Crystal record: BaMg2P2O8 (P-3)

BaMg2P2O8 was built from SrMg2P2O8 (P-3; itself a constructed crystal) by replacing Sr by Ba.

The geometry is from r2SCAN (VASP, 520 eV cutoff) under symmetry constraints. Single-point runs followed with the hybrid HSE06 (Quantum ESPRESSO). Values from PBEsol (VASP) follow a separate relaxation.

Computing times, on virtual CPUs of a shared AMD EPYC server
Method | k-points | One run
r2SCAN (VASP) | 5×5×3 | not given
PBEsol (VASP) | 5×5×3 | not given
mBJ (VASP) | 5×5×3 | not given
DD-r2SCANH (VASP) | 3×3×2 | not given
HSE06 (Quantum ESPRESSO) | 3×3×2 | 3.1 min on 16 CPUs
HSE06+BSE (VASP) | 5×5×3 | not given
One run is the wall time to compute the 13-atom cell from scratch, at fixed geometry with those k-points, plus any analysis of its bands, orbitals and charges, which differs between methods. One run of DD-r2SCANH (VASP) leaves out the run for its permittivity. The time of a method with +BSE in its name includes its semilocal bands and screening, but not the run whose gap it borrows.

The formation energy's elemental references include orthorhombic P.

data_BaMg2P2O8
_symmetry_space_group_name_H-M 'P-3'
_symmetry_Int_Tables_number 147
_cell_length_a 5.335
_cell_length_b 5.335
_cell_length_c 8.039
_cell_angle_alpha 90
_cell_angle_beta 90
_cell_angle_gamma 120
loop_
_atom_site_label
_atom_site_fract_x
_atom_site_fract_y
_atom_site_fract_z
O1 0.6667 0.3333 0.4569
O2 0.595 0.0339 0.2016
Mg1 0.3333 0.6667 0.3091
P1 0.6667 0.3333 0.2693
Ba1 0 0 0

Property | r2SCAN | HSE06 | PBEsol
Band gap (eV) | 5.51 | 6.63 | 4.91
Formation energy (eV/atom) | −3.000 | n/a | −2.813
Volume per atom (Å³) | 15.24 | n/a | 15.22
Mean static permittivity | n/a | n/a | 8.5
Bulk modulus (GPa) | n/a | n/a | 74
Harmonic-mean electron mass (m_e) | 0.532 | n/a | 0.503

In r2SCAN the valence edge is mainly O p; the conduction edge is mainly O s. The hybrid DD-r2SCANH in the program VASP disagrees on the band gap, giving 9.06 eV. TASK in the program GPAW has no result, as it didn't converge within the allowed steps. Excitons were added by the Bethe-Salpeter equation (HSE06+BSE, in VASP), on PBEsol bands moved rigidly to the gap of HSE06. In tests, such excitons' binding energies lay up to 35% above those of published calculations. The ions are held still. In a polar crystal their screening weakens the real binding, at times severalfold if it is well under 1 eV. The equation's k-mesh and limited bands can put its refractive index 5% off, or 10% near the absorption edge. HSE06's gap is often 1 to 3 eV too narrow in a wide-gap crystal, and about 1 eV in a thin film, which puts the excitons too low by as much, and an index up to 15% too high. In HSE06+BSE, the lowest direct exciton's binding energy is 1.18 eV and the mean refractive index at 589 nm is 1.63. The binding energy counts from the smallest direct gap, and that exciton is dark or weak.

At 0 K, PBEsol finds it unstable, with imaginary vibration at the zone centre (down to 29i cm⁻¹), though PBEsol in the program GPAW finds no imaginary vibration at the zone centre.